Relaxed point defects in Sr6Si2O (P21/c)

Each is one defect in a periodic cell, named by the atoms that it adds and removes. Nearby atoms may have rearranged, and its site needn't be the most stable one. Unless it was free, the lattice is the bulk crystal's, which may come from another functional.

One interstitial Cd atom (CdO6Si12Sr36, charge +2), relaxed in r2SCAN:
55
Lattice="7.2016 7.6321 -0.006 7.2377 0 10.3117 7.1655 -7.6321 -10.3237" pbc="T T T"
Sr 13.918 0.592 -7.92
Sr 10.705 -4.18 -7.653
Si 7.334 -4.097 -7.74
Cd 13.154 -2.39 -7.726
Si 10.878 -0.727 -7.745
Sr 9.521 1.525 -5.705
Sr 8.655 -2.369 -5.541
Sr 9.365 -6.179 -5.364
O 10.649 -3.937 -5.108
Sr 12.858 -5.193 -4.773
Sr 12.124 -1.565 -4.691
Sr 12.868 2.45 -4.633
Si 14.278 -3.288 -2.679
Sr 10.109 3.655 -2.673
Sr 10.127 -4.009 -2.633
Si 7.053 -3.238 -2.602
Si 10.969 0.544 -2.595
Si 18.065 0.475 -2.572
Sr 14.967 -0.214 -2.481
Sr 7.87 -0.132 -2.507
Sr 13.078 -5.333 -0.641
Sr 5.121 -1.4 -0.594
Sr 12.272 -1.423 -0.502
Sr 19.538 -1.378 -0.501
Sr 5.893 2.294 -0.463
Sr 13.088 2.291 -0.506
O 7.214 0.016 -0.049
O 14.417 -0.034 0.004
Sr 2.173 1.357 0.176
Sr 15.75 -2.22 0.388
Sr 8.554 -2.283 0.457
Sr 16.582 1.348 0.508
Sr 9.351 1.41 0.468
Sr 8.577 5.443 0.454
Sr 6.581 0.092 2.441
Sr 13.707 0.145 2.463
Si 14.592 3.236 2.543
Sr 11.465 -3.598 2.621
Si 10.63 -0.539 2.555
Si 3.427 -0.318 2.581
Si 7.379 3.11 2.604
Sr 11.534 4.083 2.622
Sr 8.72 -2.432 4.618
Sr 8.723 5.246 4.625
Sr 9.534 1.571 4.66
O 10.811 -3.814 5.142
O 10.868 3.862 5.095
Sr 12.164 -1.552 5.604
Sr 12.992 2.431 5.619
Sr 12.172 6.089 5.64
Sr 10.237 3.706 7.59
Sr 7.87 -0.171 7.703
Si 10.988 0.565 7.66
Si 14.275 4.376 7.731
O 7.288 0.139 10.156

One interstitial Cd atom (CdO6Si12Sr36), relaxed in r2SCAN:
55
Lattice="7.2016 7.6321 -0.006 7.2377 0 10.3117 7.1655 -7.6321 -10.3237" pbc="T T T"
Sr 13.757 0.053 -7.835
Si 7.373 -4.601 -7.725
Sr 11.435 -3.77 -7.709
Si 10.705 -0.7 -7.703
Sr 9.497 -6.19 -5.735
Sr 8.703 -2.541 -5.735
Sr 9.948 1.666 -5.678
O 10.786 -3.955 -5.202
O 3.735 -3.704 -5.193
Sr 12.162 -1.61 -4.767
Sr 12.902 -5.282 -4.696
Sr 13.12 2.464 -4.735
Sr 10.12 -4.151 -2.72
Si 7.134 -3.103 -2.725
Si 11.11 0.634 -2.684
Sr 10.234 3.722 -2.709
Si 14.239 -3.397 -2.617
Sr 8.015 -0.084 -2.6
Si 18.21 0.449 -2.619
Sr 15.193 -0.349 -2.535
Sr 12.304 -1.55 -0.883
Sr 13.238 2.335 -0.903
Sr 5.161 -1.319 -0.591
Sr 13.013 -5.472 -0.467
Sr 19.458 -1.491 -0.479
Sr 5.883 2.247 -0.529
O 14.319 -0.004 -0.193
O 7.234 0.073 -0.118
O 7.2 7.584 -0.017
Sr 9.312 1.454 0.401
Sr 8.581 5.394 0.412
Sr 8.525 -2.367 0.529
Sr 2.092 1.423 0.465
Sr 16.415 1.267 0.698
Sr 15.553 -2.213 0.774
Sr 12.833 0.516 1.753
Si 3.606 -0.524 2.474
Sr 6.707 0.218 2.47
Si 7.374 3.353 2.516
Sr 11.643 -3.417 2.614
Si 10.148 -0.605 2.602
Sr 11.518 4.058 2.606
Si 14.576 3.034 2.688
Cd 14.638 0.208 4.115
Sr 8.763 5.202 4.601
Sr 8.69 -2.485 4.675
Sr 9.469 1.599 4.688
O 10.863 3.867 5.142
Sr 12.184 -1.472 5.534
Sr 12.212 6.062 5.622
Sr 12.973 2.478 5.7
Si 10.966 0.561 7.665
Sr 10.16 3.672 7.687
Sr 7.854 -0.182 7.788
Si 14.361 4.356 7.777

One interstitial Cd atom (CdO6Si12Sr36, charge -2, atomic moments summing to 0.5 μB), loosely relaxed in r2SCAN:
55
Lattice="7.2016 7.6321 -0.006 7.2377 0 10.3117 7.1655 -7.6321 -10.3237" pbc="T T T"
Cd 7.788 -4.76 -7.792
Si 10.837 -0.45 -7.773
Sr 13.975 -0.167 -7.83
Sr 11.444 -3.652 -7.637
Sr 9.677 -6.225 -5.612
Sr 8.767 -2.29 -5.619
Sr 9.451 1.515 -5.646
O 10.956 -3.8 -5.114
Sr 13.016 2.496 -4.924
Sr 12.218 -1.575 -4.651
Sr 12.997 -5.228 -4.609
Sr 10.211 -3.985 -2.668
Sr 10.249 3.553 -2.741
Si 7.087 -3.283 -2.645
Sr 15.071 -0.226 -2.557
Si 10.967 0.426 -2.571
Si 18.203 0.491 -2.58
Si 14.3 -3.316 -2.535
Sr 7.859 -0.189 -2.532
Sr 13.114 2.219 -0.663
Sr 5.158 -1.497 -0.528
Sr 19.555 -1.45 -0.492
Sr 5.904 2.211 -0.452
Sr 13.168 -5.407 -0.354
Sr 12.38 -1.5 -0.333
O 7.208 -0.003 -0.054
O 14.461 0.111 -0.104
O 7.332 7.423 -0.03
Sr 8.555 -2.224 0.41
Sr 2.312 1.153 0.43
Sr 16.55 1.406 0.434
Sr 8.654 5.227 0.41
Sr 15.799 -2.158 0.53
Sr 9.364 1.393 0.451
Sr 6.661 0.133 2.502
Sr 13.593 0.348 2.453
Si 14.628 3.363 2.543
Sr 11.077 -3.72 2.58
Si 3.583 -0.726 2.587
Si 10.367 -0.537 2.592
Si 7.38 3.286 2.562
Sr 11.546 3.9 2.648
Si 13.758 -2.607 2.734
Sr 8.682 -2.414 4.722
Sr 9.484 1.517 4.7
Sr 8.807 5.118 4.674
O 17.949 3.742 5.125
O 10.879 3.76 5.218
Sr 12.239 -1.588 5.424
Sr 12.95 2.367 5.735
Sr 12.219 6.005 5.651
Si 11.006 0.459 7.727
Sr 10.171 3.584 7.729
Sr 7.903 -0.249 7.819
Si 14.377 4.269 7.769

One interstitial Cd atom (CdO6Si12Sr36, charge -4), relaxed in r2SCAN:
55
Lattice="7.2016 7.6321 -0.006 7.2377 0 10.3117 7.1655 -7.6321 -10.3237" pbc="T T T"
Si 10.823 -0.444 -7.76
Sr 13.953 -0.124 -7.8
Cd 7.746 -4.744 -7.75
Sr 11.469 -3.643 -7.604
Sr 8.732 -2.294 -5.678
Sr 9.681 -6.224 -5.637
Sr 9.441 1.512 -5.645
O 11 -3.78 -5.084
Sr 13.053 2.46 -4.935
Sr 12.996 -5.215 -4.59
Sr 12.183 -1.55 -4.637
Sr 10.19 -4 -2.679
Sr 10.277 3.569 -2.744
Si 7.062 -3.261 -2.644
Sr 15.111 -0.264 -2.561
Si 18.229 0.507 -2.58
Si 14.326 -3.323 -2.536
Sr 7.841 -0.188 -2.531
Si 10.959 0.45 -2.537
Sr 13.127 2.21 -0.682
Sr 5.14 -1.478 -0.519
Sr 19.559 -1.46 -0.49
Sr 5.923 2.235 -0.458
Sr 13.183 -5.43 -0.327
Sr 12.398 -1.528 -0.323
O 14.461 0.138 -0.142
O 7.195 -0.009 -0.047
O 7.336 7.394 -0.032
Sr 8.556 -2.235 0.404
Sr 9.372 1.388 0.444
Sr 16.542 1.386 0.436
Sr 8.664 5.248 0.417
Sr 2.306 1.238 0.464
Sr 15.83 -2.19 0.569
Sr 13.553 0.374 2.434
Sr 6.663 0.13 2.503
Si 7.412 3.263 2.544
Si 14.635 3.371 2.539
Sr 11.12 -3.775 2.58
Si 3.582 -0.748 2.562
Si 10.317 -0.578 2.59
Si 13.724 -2.523 2.682
Sr 11.544 3.899 2.651
Sr 8.688 -2.426 4.708
Sr 9.482 1.508 4.688
Sr 8.783 5.12 4.682
O 17.953 3.737 5.117
O 10.876 3.758 5.225
Sr 12.217 -1.609 5.399
Sr 12.936 2.373 5.735
Sr 12.19 6.018 5.655
Si 11.012 0.451 7.715
Sr 10.167 3.56 7.741
Si 14.404 4.253 7.744
Sr 7.921 -0.263 7.84

One interstitial Cd atom (CdO6Si12Sr36, charge -3, atomic moments summing to 0.3 μB), loosely relaxed in r2SCAN:
55
Lattice="7.2016 7.6321 -0.006 7.2377 0 10.3117 7.1655 -7.6321 -10.3237" pbc="T T T"
Cd 7.769 -4.737 -7.77
Si 10.821 -0.473 -7.764
Sr 13.94 -0.136 -7.83
Sr 11.448 -3.671 -7.629
Sr 8.771 -2.272 -5.651
Sr 9.451 1.506 -5.658
Sr 9.673 -6.223 -5.624
O 10.983 -3.784 -5.098
Sr 13.032 2.513 -4.934
Sr 12.997 -5.221 -4.593
Sr 12.22 -1.561 -4.648
Sr 10.213 -3.989 -2.678
Sr 10.25 3.564 -2.75
Si 7.08 -3.266 -2.641
Sr 15.089 -0.231 -2.553
Si 10.98 0.449 -2.562
Si 18.221 0.511 -2.588
Si 14.292 -3.303 -2.534
Sr 7.872 -0.191 -2.525
Sr 13.124 2.222 -0.674
Sr 5.145 -1.488 -0.535
Sr 19.548 -1.454 -0.502
Sr 5.919 2.216 -0.455
Sr 13.194 -5.418 -0.347
Sr 12.38 -1.506 -0.334
O 7.202 -0.006 -0.052
O 14.459 0.117 -0.111
O 7.324 7.417 -0.034
Sr 8.544 -2.233 0.41
Sr 16.553 1.384 0.444
Sr 8.652 5.235 0.417
Sr 2.306 1.19 0.464
Sr 9.368 1.382 0.466
Sr 15.799 -2.158 0.578
Sr 13.562 0.365 2.437
Sr 6.661 0.115 2.504
Si 14.644 3.356 2.532
Sr 11.115 -3.761 2.57
Si 3.579 -0.752 2.568
Si 10.326 -0.585 2.594
Si 7.394 3.261 2.556
Si 13.734 -2.545 2.749
Sr 11.566 3.888 2.657
Sr 8.687 -2.433 4.7
Sr 9.493 1.502 4.696
Sr 8.806 5.117 4.651
O 17.951 3.73 5.122
O 10.876 3.761 5.221
Sr 12.227 -1.583 5.406
Sr 12.203 6.006 5.649
Sr 12.943 2.373 5.745
Si 11.005 0.46 7.722
Sr 10.161 3.582 7.737
Sr 7.919 -0.259 7.827
Si 14.374 4.267 7.766

One interstitial Cd atom (CdO6Si12Sr36, charge -1, atomic moments summing to 0.3 μB), relaxed in r2SCAN:
55
Lattice="7.2016 7.6321 -0.006 7.2377 0 10.3117 7.1655 -7.6321 -10.3237" pbc="T T T"
Sr 13.778 0.247 -7.867
Si 7.236 -4.273 -7.764
Si 10.649 -0.342 -7.75
Sr 11.63 -3.361 -7.655
Sr 9.389 -6 -5.663
Sr 8.684 -2.344 -5.706
Sr 9.398 1.598 -5.62
O 10.795 -3.592 -5.122
Sr 12.862 -5.223 -4.819
Sr 12.86 2.397 -4.721
Sr 12.108 -1.486 -4.606
Sr 10.159 -3.977 -2.724
Si 7.066 -3.297 -2.653
Si 18.132 0.562 -2.702
Si 14.287 -3.305 -2.599
Si 10.918 0.548 -2.559
Sr 10.202 3.693 -2.635
Sr 7.791 -0.19 -2.522
Sr 15.091 -0.212 -2.539
Sr 19.474 -1.312 -0.619
Sr 13.094 2.282 -0.585
Sr 13.021 -5.343 -0.542
Sr 12.332 -1.421 -0.495
Sr 5.898 2.271 -0.364
Sr 5.026 -1.327 -0.303
O 14.332 -7.553 -0.093
O 7.333 -0.095 -0.058
O 14.416 0.012 -0.028
Sr 8.581 -2.314 0.315
Sr 9.403 1.394 0.354
Sr 2.076 1.463 0.399
Sr 16.5 1.453 0.437
Sr 8.466 5.287 0.435
Sr 15.767 -2.223 0.511
Sr 7.117 -0.033 2.491
Sr 13.73 0.249 2.473
Cd 4.398 1.19 2.461
Si 14.556 3.373 2.528
Sr 11.379 -3.644 2.623
Si 10.627 -0.509 2.57
Si 7.551 3.133 2.552
Sr 11.321 3.818 2.611
Si 10.227 6.679 2.563
Sr 8.617 5.124 4.687
Sr 8.701 -2.457 4.751
Sr 9.523 1.557 4.758
O 10.837 3.763 5.196
O 18.008 3.824 5.152
Sr 12.07 6.134 5.435
Sr 12.194 -1.563 5.614
Sr 12.93 2.431 5.682
Si 10.986 0.501 7.74
Sr 10.247 3.676 7.664
Si 14.317 4.347 7.715
Sr 7.849 -0.172 7.766

One interstitial Cd atom (CdO6Si12Sr36, charge +1, atomic moments summing to 0.3 μB), relaxed in r2SCAN:
55
Lattice="7.2016 7.6321 -0.006 7.2377 0 10.3117 7.1655 -7.6321 -10.3237" pbc="T T T"
Sr 13.84 0.596 -7.953
Si 7.343 -4.092 -7.752
Cd 13.245 -2.402 -7.791
Sr 10.749 -4.131 -7.654
Si 10.794 -0.707 -7.739
Sr 9.505 1.526 -5.701
Sr 8.651 -2.356 -5.549
Sr 9.356 -6.171 -5.409
O 3.583 -3.811 -5.157
O 10.637 -3.95 -5.122
Sr 12.88 -5.209 -4.811
Sr 12.138 -1.564 -4.738
Sr 12.867 2.449 -4.627
Sr 10.126 -4.014 -2.659
Si 14.271 -3.276 -2.701
Sr 10.118 3.64 -2.653
Si 7.048 -3.244 -2.587
Si 10.966 0.53 -2.605
Si 18.046 0.472 -2.572
Sr 14.956 -0.205 -2.493
Sr 7.864 -0.132 -2.503
Sr 13.075 -5.322 -0.681
Sr 5.114 -1.395 -0.566
Sr 12.274 -1.425 -0.507
Sr 19.548 -1.36 -0.482
Sr 13.084 2.278 -0.496
Sr 5.895 2.286 -0.428
O 14.442 -7.437 -0.193
O 7.219 0.001 -0.039
O 14.411 -0.03 -0.004
Sr 2.155 1.39 0.203
Sr 8.566 -2.288 0.449
Sr 15.77 -2.199 0.397
Sr 9.337 1.414 0.492
Sr 16.577 1.367 0.507
Sr 8.566 5.446 0.455
Sr 6.603 0.044 2.472
Sr 13.729 0.138 2.474
Si 14.586 3.247 2.539
Sr 11.473 -3.595 2.632
Si 10.644 -0.543 2.56
Si 3.447 -0.329 2.571
Sr 11.519 4.067 2.634
Si 7.405 3.021 2.652
Sr 8.721 -2.444 4.633
Sr 8.724 5.25 4.59
Sr 9.516 1.561 4.666
O 10.873 3.866 5.109
Sr 12.162 -1.54 5.627
Sr 12.984 2.421 5.631
Sr 12.17 6.094 5.645
Sr 10.226 3.713 7.594
Sr 7.881 -0.18 7.701
Si 10.993 0.573 7.687
Si 14.289 4.359 7.747
